Relaxed structures: amorphous Cu50B25Ni25

A learned potential made each cell by melting and quenching, and DFT then relaxed it at 0 K.

A cell of the glass, with its volume free (B25Cu49Ni25), relaxed in r2SCAN:
99
Lattice="9.9729 0 0 0 9.9729 0 0 0 9.9729" pbc="T T T"
Cu 8.829 5.936 0.182
Cu 7.45 0.534 0.28
Cu 4.121 7.229 0.434
Ni 9.547 1.888 0.529
Ni 2.819 4.856 0.463
Ni 1.305 7.606 0.542
B 5.598 1.531 0.864
Ni 7.014 3.02 0.876
Cu 1.215 0.174 1.007
Cu 3.548 1.093 1.115
Cu 7.119 7.379 1.337
Cu 5.403 9.391 1.305
Ni 5.143 5.232 1.481
B 7.147 5.12 1.58
B 9.437 7.387 1.697
B 8.296 1.779 1.952
Cu 0.705 5.445 1.964
Cu 2.103 3.106 2.059
Cu 8.903 3.819 2.096
Cu 8.936 9.683 2.068
Cu 2.98 8.876 2.221
B 8.512 5.979 2.3
Cu 4.669 2.838 2.414
B 3.522 4.542 2.444
Cu 2.815 6.459 2.371
B 1.021 7.688 2.503
Ni 6.576 1.267 2.619
Cu 5.032 7.518 2.734
Cu 0.309 1.703 2.901
B 0.588 3.742 3.309
Cu 6.994 8.896 3.347
Cu 6.572 4.016 3.359
Cu 1.025 9.459 3.542
Cu 2.753 1.269 3.56
Cu 4.866 0.025 3.719
Cu 6.984 6.341 3.685
Cu 9.117 7.711 3.743
Cu 8.198 2.333 3.992
Ni 2.174 4.615 4.02
Ni 4.548 5.397 3.973
B 3.54 7.138 4.145
Cu 9.376 5.201 4.242
Ni 1.503 7.18 4.428
B 6.897 0.537 4.635
Ni 9.048 0.224 4.791
Cu 5.532 2.296 4.853
Cu 3.15 8.966 5.05
Cu 0.362 2.955 5.145
Cu 5.323 7.671 5.197
B 3.927 0.983 5.292
B 3.614 4.355 5.369
B 0.315 8.671 5.362
Cu 1.333 0.66 5.725
Ni 2.863 2.623 5.733
Cu 7.742 3.91 5.702
Cu 7.592 8.568 5.735
Cu 7.05 6.12 6.043
Cu 3.341 6.359 6.031
Cu 9.442 6.932 6.091
Ni 5.577 0.073 6.223
Ni 7.593 1.511 6.234
Ni 5.346 4.399 6.173
Cu 1.136 5.212 6.229
B 9.56 1.428 6.399
Cu 1.75 8.248 6.948
Cu 3.285 0.36 7.112
B 6.184 7.959 7.134
Ni 9.595 9.373 7.233
Ni 4.696 2.322 7.421
Ni 0.866 3.048 7.477
Cu 4.2 8.268 7.459
Cu 3.165 4.328 7.595
B 6.383 1.355 7.747
B 2.619 2.252 7.686
Cu 8.899 4.838 7.724
Ni 5.236 6.202 7.814
Ni 6.927 3.253 7.94
Cu 7.363 9.585 8.006
Cu 7.815 7.058 8.08
B 5.249 4.2 8.18
Cu 8.845 1.837 8.268
B 1.142 4.946 8.25
Ni 1.282 0.796 8.406
Ni 0.32 6.889 8.36
Cu 2.759 6.54 8.532
B 3.445 1.369 8.942
B 0.824 8.832 8.9
Ni 5.209 0.565 9.102
Cu 5.964 8.131 9.261
B 9.601 0.234 9.36
B 8.271 3.653 9.395
Cu 2.966 9.196 9.428
Ni 6.637 5.063 9.522
B 4.536 5.262 9.484
Ni 0.23 4.021 9.746
Cu 2.054 2.574 9.752
Ni 4.648 3.115 9.814
B 1.138 5.775 9.811
Cu 8.862 8.394 9.847

A cell of the glass, with its volume free (B25Cu51Ni25), relaxed in r2SCAN:
101
Lattice="10.0566 0 0 0 10.0566 0 0 0 10.0566" pbc="T T T"
Cu 6.324 6.159 0.002
Ni 0.925 7.63 0.132
Ni 2.634 4.267 0.201
Cu 9.918 3.239 0.267
Ni 6.352 3.672 0.368
B 4.597 4.621 0.687
Cu 1.969 2.065 0.757
Ni 1.663 9.744 0.835
Ni 5.027 10.009 0.774
Cu 8.357 5.134 1.046
Cu 7.069 1.349 1.148
Cu 4.417 2.338 1.065
Cu 9.252 9.036 1.224
Ni 3.521 6.333 1.325
B 9.631 6.849 1.369
B 3.307 0.613 1.489
Cu 5.426 7.79 1.533
Cu 9.774 1.275 1.575
Ni 1.167 5.626 1.632
B 3.443 8.782 1.598
B 1.402 3.647 1.835
B 6.741 9.408 1.826
B 7.611 3.397 1.866
Cu 7.738 7.382 2.175
Cu 5.982 5.041 2.298
Cu 1.432 7.892 2.536
Ni 9.619 3.559 2.606
Cu 3.661 4.177 2.577
B 8.177 2.113 2.829
B 2.495 9.726 2.809
Ni 8.052 0.194 3.021
Cu 5.893 2.315 3.019
B 2.442 6.085 3.131
Cu 4.578 0.143 3.221
Cu 2.608 1.972 3.164
Cu 9.409 5.915 3.239
Cu 3.929 7.645 3.413
Cu 0.507 10.023 3.5
Ni 1.524 4.367 3.702
Cu 6.396 8.632 3.777
Ni 7.628 3.829 3.929
B 7.885 7.25 4.337
Ni 6.234 6.118 4.388
Ni 9.347 1.981 4.466
Cu 9.848 7.862 4.493
B 3.144 3.589 4.613
B 9.619 4.169 4.593
Ni 5.218 3.876 4.652
Ni 3.449 5.59 4.742
Cu 2.544 0.09 4.844
Cu 2.148 7.783 5.015
Cu 4.297 1.743 5.17
B 0.737 1.014 5.306
Cu 6.919 1.595 5.275
B 4.818 7.012 5.346
Cu 8.489 9.662 5.282
Ni 8.412 5.686 5.385
Ni 4.553 8.897 5.43
B 6.828 4.523 5.621
Cu 0.99 5.781 5.611
Cu 1.067 3.158 5.682
B 6.279 9.742 5.66
Ni 6.795 7.852 6.046
Ni 8.395 3.4 6.29
Cu 0.771 9.313 6.449
Ni 3.422 3.623 6.543
Cu 5.235 5.412 6.718
Cu 3.385 6.874 6.844
Cu 9.112 7.544 6.772
Cu 9.488 1.248 6.921
Cu 2.145 1.372 6.908
Cu 5.956 3.09 7.023
Ni 4.99 0.458 7.132
Cu 9.621 5.224 7.359
Cu 3.026 9.17 7.397
Ni 7.303 9.985 7.384
B 7.632 1.939 7.478
B 4.027 2.082 7.602
Cu 7.321 5.993 7.739
Cu 1.243 7.288 7.808
Cu 2.095 4.986 7.936
B 7.569 8.076 7.992
Cu 0.513 3.159 8.067
Cu 5.406 7.875 8.056
B 2.584 2.837 8.451
B 6.042 4.611 8.624
Cu 9.458 9.16 8.59
Cu 8.058 3.775 8.708
Ni 4.451 3.515 8.928
B 1.586 9.096 8.929
B 4.86 9.615 8.916
Cu 0.878 0.976 8.995
Cu 6.051 1.536 9.012
Cu 4.141 5.943 8.979
Ni 3.407 0.907 9.165
Cu 8.549 1.343 9.254
Cu 0.24 5.422 9.508
Cu 8.537 7.173 9.635
Ni 3.363 8.266 9.676
B 2.213 6.238 9.807
Cu 6.998 9.141 9.751

A cell of the glass, with its volume free (B25Cu49Ni25), relaxed in r2SCAN:
99
Lattice="9.9896 0 0 0 9.9896 0 0 0 9.9896" pbc="T T T"
Cu 0.365 9.409 0.017
Cu 4.878 8.877 0.226
B 8.366 0.115 0.435
Cu 2.748 0.295 0.426
Ni 7.379 4.079 0.433
B 9.099 5.147 0.371
B 7.483 6.037 0.498
Ni 0.368 6.789 0.45
Cu 8.327 8.031 0.5
Ni 0.498 1.926 0.569
Cu 5.088 5.101 0.618
Cu 3.23 3.128 0.707
B 9.191 3.396 0.998
Cu 0.915 4.514 1.247
Cu 4.855 1.291 1.27
Ni 7.963 1.879 1.281
B 1.938 6.532 1.506
Cu 3.846 7.063 1.592
Ni 6.931 9.615 1.741
Cu 6.182 7.313 1.776
B 1.45 0.664 1.938
B 6.744 5.298 2.019
Ni 1.653 8.44 1.999
Ni 8.642 6.201 2.211
Cu 9.466 0.145 2.28
Cu 6.08 3.238 2.257
B 3.035 1.19 2.549
Cu 3.01 4.883 2.505
B 8.045 8.187 2.539
Cu 3.99 9.307 2.565
Cu 1.636 2.689 2.687
Cu 9.464 3.797 3.075
Ni 1.167 6.259 3.224
Ni 3.993 2.83 3.266
Cu 5.76 0.958 3.411
Cu 5.198 5.441 3.454
Cu 9.693 8.049 3.697
Ni 1.569 0.003 3.8
Cu 7.809 2.05 3.846
Cu 7.332 4.5 3.926
Cu 7.215 6.957 3.992
B 1.833 8.026 3.979
Cu 7.851 9.593 4.055
Cu 0.159 1.828 4.389
B 3.657 4.361 4.52
Cu 3.297 6.54 4.531
Cu 5.378 8.643 4.473
Cu 3.731 0.909 4.689
Cu 9.316 5.712 4.688
Cu 1.533 4.287 4.846
Cu 5.715 2.943 5.111
B 5.76 6.723 5.39
Cu 8.769 3.456 5.639
B 1.244 0.625 5.731
Cu 6.434 0.587 5.689
Cu 1.139 6.909 5.666
Ni 2.45 8.953 5.769
Cu 9.846 8.909 5.959
Ni 4.809 5.047 6.074
Cu 7.435 8.196 6.052
Cu 8.842 1.044 6.243
Cu 3.363 3.056 6.168
Ni 7.456 5.757 6.233
B 4.363 9.651 6.196
Ni 4.315 7.623 6.434
B 2.841 0.855 6.633
B 9.068 6.944 6.624
Ni 1.042 2.375 6.655
Cu 0.109 5.018 6.958
Cu 2.556 5.647 7.108
B 5.321 3.35 7.223
B 5.87 6.596 7.197
Ni 4.87 1.347 7.306
Ni 7.14 2.54 7.402
B 8.069 4.327 7.422
B 7.351 0.455 7.548
B 2.566 7.727 7.488
Ni 1.094 0.135 7.715
Cu 5.84 9.009 7.686
Cu 0.602 7.421 8.032
Ni 3.486 9.438 8.057
Ni 6.3 4.861 8.178
Cu 8.49 8.738 8.16
Cu 3.935 4.209 8.445
Cu 2.845 1.833 8.529
B 0.688 1.917 8.568
Cu 1.587 3.801 8.615
Ni 8.528 6.067 8.573
Cu 4.256 6.736 8.632
Ni 8.89 1.08 8.766
Ni 9.222 3.522 8.831
B 0.421 5.389 9.06
Cu 6.466 7.233 9.171
B 4.587 0.78 9.25
Ni 5.457 2.676 9.33
Ni 6.619 0.529 9.419
B 7.426 2.393 9.383
Cu 2.393 7.978 9.646
Cu 2.594 5.541 9.875

A cell of the glass, with its volume free (B25Cu51Ni25), relaxed in r2SCAN:
101
Lattice="10.0523 0 0 0 10.0523 0 0 0 10.0523" pbc="T T T"
Cu 3.704 9.232 0.025
Cu 1.928 7.469 0.122
Cu 6.085 8.728 0.119
Cu 9.408 1.318 0.168
Ni 1.366 9.867 0.384
Cu 3.716 5.697 0.519
Ni 8.193 7.599 0.481
Cu 8.402 4.734 0.735
Ni 6.131 3.87 0.808
Cu 3.277 1.532 0.895
Cu 6.097 6.273 1.017
B 2.118 3.294 1.078
Cu 7.394 0.51 1.169
B 7.916 2.664 1.213
Ni 0.106 3.306 1.347
Cu 0.147 6.291 1.292
B 9.497 9.465 1.324
Cu 4.362 7.746 1.838
Cu 5.126 0.036 1.941
Ni 3.849 3.687 2.112
B 0.838 0.341 2.199
B 8.94 7.962 2.255
Cu 6.023 2.265 2.451
B 4.356 5.744 2.454
Ni 0.859 8.399 2.457
Cu 2.822 9.713 2.508
Cu 6.753 8.173 2.595
Ni 9.235 1.375 2.681
Ni 1.772 2.043 2.736
Ni 1.688 4.593 2.685
B 9.739 4.752 2.716
Cu 8.081 6.098 2.663
B 8.434 9.556 2.761
B 3.884 1.727 2.864
Ni 8.143 3.583 3
Cu 5.975 4.721 3.35
Cu 2.674 6.986 3.329
B 0.173 3.151 3.379
B 3.46 4.985 3.688
Cu 0.296 6.438 3.719
Ni 6.927 0.276 3.787
B 5.053 1.042 3.888
Cu 4.685 8.859 4.078
Ni 0.772 0.116 4.25
Ni 8.986 8.332 4.311
B 8.789 0.256 4.441
B 1.223 8.177 4.487
Cu 4.202 3.286 4.588
Cu 3.068 0.97 4.662
Cu 4.729 6.411 4.691
Cu 6.578 2.511 4.813
Cu 7.186 6.481 4.809
B 7.555 4.374 4.86
Ni 9.577 4.448 4.853
Cu 9.554 1.994 5.119
Cu 1.7 2.97 5.073
Cu 1.952 5.35 5.175
Ni 5.292 0.551 5.74
Cu 6.855 8.732 5.669
Cu 2.893 7.527 5.852
B 1.433 9.134 5.912
Ni 6.07 4.578 6.089
Ni 0.324 7.176 6.095
B 8.462 7.565 6.139
B 4.87 8.384 6.069
Cu 7.692 0.869 6.222
Ni 8.117 3.346 6.589
B 0.102 3.365 6.605
Cu 3.818 5.054 6.622
Cu 3.377 9.682 6.649
Ni 1.393 0.994 6.703
Cu 3.616 2.34 6.737
B 0.32 5.152 6.732
Ni 8.455 5.727 6.746
Cu 9.495 9.411 6.659
Ni 5.801 6.879 6.952
Cu 5.983 2.168 7.378
Ni 1.818 3.853 7.471
Cu 1.807 6.275 7.737
Cu 9.45 1.742 7.816
B 6.832 4.105 7.864
Cu 5.401 9.308 7.925
Cu 7.704 8.046 8.01
Cu 1.639 8.752 8.04
Cu 3.883 7.305 8.487
B 0.951 0.609 8.645
Cu 3.081 0.936 8.609
Cu 9.559 4.174 8.571
Ni 5.218 5.15 8.644
B 3.21 5.161 8.581
Cu 7.496 0.381 8.65
Cu 9.8 6.698 8.832
Cu 7.506 5.762 8.941
B 5.952 7.099 8.951
B 5.745 3.293 9.08
Cu 9.509 9.155 9.193
Ni 7.646 2.786 9.28
Cu 3.694 3.326 9.341
Ni 1.345 2.423 9.409
Cu 5.424 1.291 9.726
Cu 1.504 4.881 9.875

A cell of the glass, with its volume free (B25Cu49Ni25), relaxed in r2SCAN:
99
Lattice="9.9539 0 0 0 9.9539 0 0 0 9.9539" pbc="T T T"
Cu 0.648 7.283 0.108
Ni 3.1 8.675 0.052
Ni 8.284 3.192 0.509
Cu 5.845 3.572 0.894
B 7.895 9.899 1.057
Cu 9.642 1.01 1.183
Cu 3.347 3.843 1.206
Ni 7.085 5.624 1.242
Ni 7.209 8.117 1.246
Cu 2.633 1.055 1.316
B 8.738 6.749 1.337
Ni 4.898 7.462 1.378
Ni 4.85 9.935 1.403
Ni 1.065 2.972 1.52
B 1.412 4.988 1.47
B 9.268 8.343 1.673
Ni 1.286 9.002 1.703
Ni 6.937 1.51 1.779
B 4.651 2.018 1.862
Cu 2.749 6.536 1.898
Cu 9.253 4.787 2.045
B 3.267 8.62 2.111
B 7.378 3.824 2.32
Cu 4.847 5.351 2.55
Ni 0.488 6.709 2.591
B 6.253 7.083 2.851
Ni 8.599 9.841 2.954
Cu 9.211 2.486 3.129
B 5.482 1.099 3.154
Cu 3.078 2.558 3.328
Ni 5.683 3.146 3.29
B 0.162 8.581 3.267
Ni 6.267 9.18 3.294
Cu 1.114 0.803 3.406
Cu 1.476 4.45 3.419
Cu 3.715 0.131 3.579
Ni 8.203 7.494 3.577
Cu 4.363 7.616 3.691
Ni 6.966 5.357 3.807
B 7.601 3.416 4.02
Ni 1.963 8.391 4.059
Cu 7.283 1.416 4.346
Cu 9.246 4.633 4.517
Cu 2.772 6.072 4.461
B 7.613 9.169 4.764
Cu 1.121 2.64 5.023
B 2.945 3.864 4.978
Ni 9.671 9.221 5.045
Cu 4.782 4.902 5.056
B 8.001 6.323 5.213
Cu 0.214 6.856 5.194
Ni 6.273 7.429 5.208
Cu 4.585 2.345 5.31
Cu 5.699 0.173 5.43
Cu 2.568 0.785 5.597
Cu 6.708 3.698 5.829
Cu 3.945 8.71 5.777
Cu 8.789 2.471 5.876
B 1.537 8.842 5.927
Cu 1.368 4.821 5.995
B 4.424 6.768 6.013
Ni 2.385 7.136 6.571
Cu 8.864 5.245 6.732
Cu 8.083 9.91 6.7
Cu 0.434 0.774 6.795
Cu 2.904 3.071 6.932
Cu 8.057 7.519 6.981
Cu 6.24 5.796 7.082
Cu 6.561 1.693 7.256
Ni 4.273 0.998 7.417
Cu 3.765 5.212 7.355
Cu 0.279 8.349 7.531
Cu 5.967 8.95 7.521
Cu 0.439 3.089 7.631
B 2.226 1.32 7.677
Ni 2.518 9.27 7.683
Cu 0.766 6.003 7.939
Cu 7.998 3.609 8.086
Cu 4.23 7.413 8.22
Ni 5.561 3.673 8.269
B 2.117 7.501 8.561
Cu 8.666 1.342 8.716
B 3.76 3.792 9.012
B 4.554 9.832 9.037
B 3.028 0.669 9.141
Cu 6.557 7.127 9.105
Cu 8.584 6.005 9.162
Cu 0.945 0.272 9.293
B 6.734 2.311 9.332
Ni 2.218 2.563 9.273
B 6.822 4.861 9.318
Cu 8.632 8.839 9.254
Ni 6.577 0.301 9.517
Cu 2.496 5.591 9.562
Ni 4.592 1.897 9.738
B 0.172 2.418 9.731
Cu 0.346 4.446 9.696
Cu 4.848 5.517 9.799
B 5.369 8.577 9.842

A cell of the glass, with its volume free (B25Cu51Ni25), relaxed in r2SCAN:
101
Lattice="10.0555 0 0 0 10.0555 0 0 0 10.0555" pbc="T T T"
Cu 3.725 2.381 0.266
Cu 2.012 5.464 0.431
B 5.695 1.724 0.466
Cu 4.396 4.891 0.629
B 1.72 1.902 0.67
Cu 0.432 3.517 0.685
Ni 4.549 0.124 0.821
Cu 6.397 3.63 0.918
B 8.193 9.945 0.875
Ni 9.748 5.901 1.048
Cu 3.075 8.042 1.107
Cu 8.709 7.968 1.303
Cu 9.881 1.243 1.524
Ni 6.507 9.061 1.524
Ni 7.297 1.464 1.718
Cu 7.262 5.767 1.664
Cu 5.233 7.003 1.806
Cu 2.608 3.419 1.949
B 1.37 7.005 1.862
Cu 0.929 9.126 2.105
Cu 2.57 0.893 2.338
Cu 8.641 3.646 2.348
Cu 4.897 2.078 2.52
Cu 3.245 5.771 2.572
Cu 0.971 4.933 2.755
B 8.863 5.687 2.925
Ni 8.407 9.714 2.91
Cu 5.3 4.535 2.981
Cu 4.456 9.21 3.064
B 8.733 1.613 3.313
Ni 10.023 7.176 3.295
Cu 0.813 2.624 3.481
Ni 2.464 7.776 3.466
B 6.512 9.324 3.48
Ni 7.464 7.49 3.661
Ni 7.001 2.58 3.833
B 2.098 9.59 4.005
Ni 0.283 0.381 4.181
Cu 7.322 5.038 4.201
Cu 4.811 6.855 4.249
Cu 3.22 3.855 4.263
B 9.236 8.654 4.415
B 5.163 3.012 4.492
Cu 5.327 0.895 4.671
Cu 9.641 4.643 4.666
Cu 2.749 1.426 4.78
Cu 1.728 5.907 4.782
Cu 7.858 0.253 5.195
Cu 9.01 2.393 5.264
Ni 3.525 9.177 5.292
B 6.755 6.63 5.42
Ni 1.052 8.406 5.357
Cu 5.988 8.651 5.391
Cu 9.039 6.767 5.501
Cu 5.241 4.82 5.648
B 0.865 1.5 5.662
Ni 1.2 3.405 5.851
Cu 6.739 2.932 6.187
Cu 3.252 7.085 6.238
B 9.138 8.748 6.17
Cu 4.335 2.528 6.426
Cu 2.946 4.701 6.529
B 4.014 0.455 6.551
Ni 7.546 5.25 6.8
Ni 0.719 5.595 6.884
Ni 0.097 0.166 7.038
Cu 6.14 0.649 7.016
Ni 5.631 6.832 6.981
B 0.246 2.175 7.113
B 7.988 9.599 7.273
Cu 2.262 1.662 7.359
Ni 7.844 7.582 7.423
Cu 9.285 3.816 7.533
Ni 4.679 8.845 7.604
Cu 2.351 9.154 7.6
Cu 8.252 1.607 7.673
B 4.228 5.733 7.651
Ni 0.225 7.856 7.659
B 9.118 6.055 7.791
B 7.343 3.626 8.065
B 6.618 8.917 8.208
Cu 2.376 6.507 8.377
Cu 1.435 3.856 8.522
Cu 3.838 3.871 8.519
Cu 4.153 0.914 8.559
Ni 5.884 2.6 8.725
Cu 5.927 5.085 8.703
B 0.739 9.454 8.834
B 0.401 5.986 8.955
Cu 0.382 1.528 9.122
Ni 8.865 9.169 9.182
B 9.09 7.058 9.341
Cu 4.496 6.991 9.385
B 3.701 9.035 9.4
Ni 6.848 0.433 9.528
Cu 8.192 5.044 9.468
B 5.468 8.917 9.577
Cu 6.919 7.298 9.742
Cu 8.288 2.616 9.862
Ni 2.124 0.062 10.023
Ni 0.88 7.792 10.025
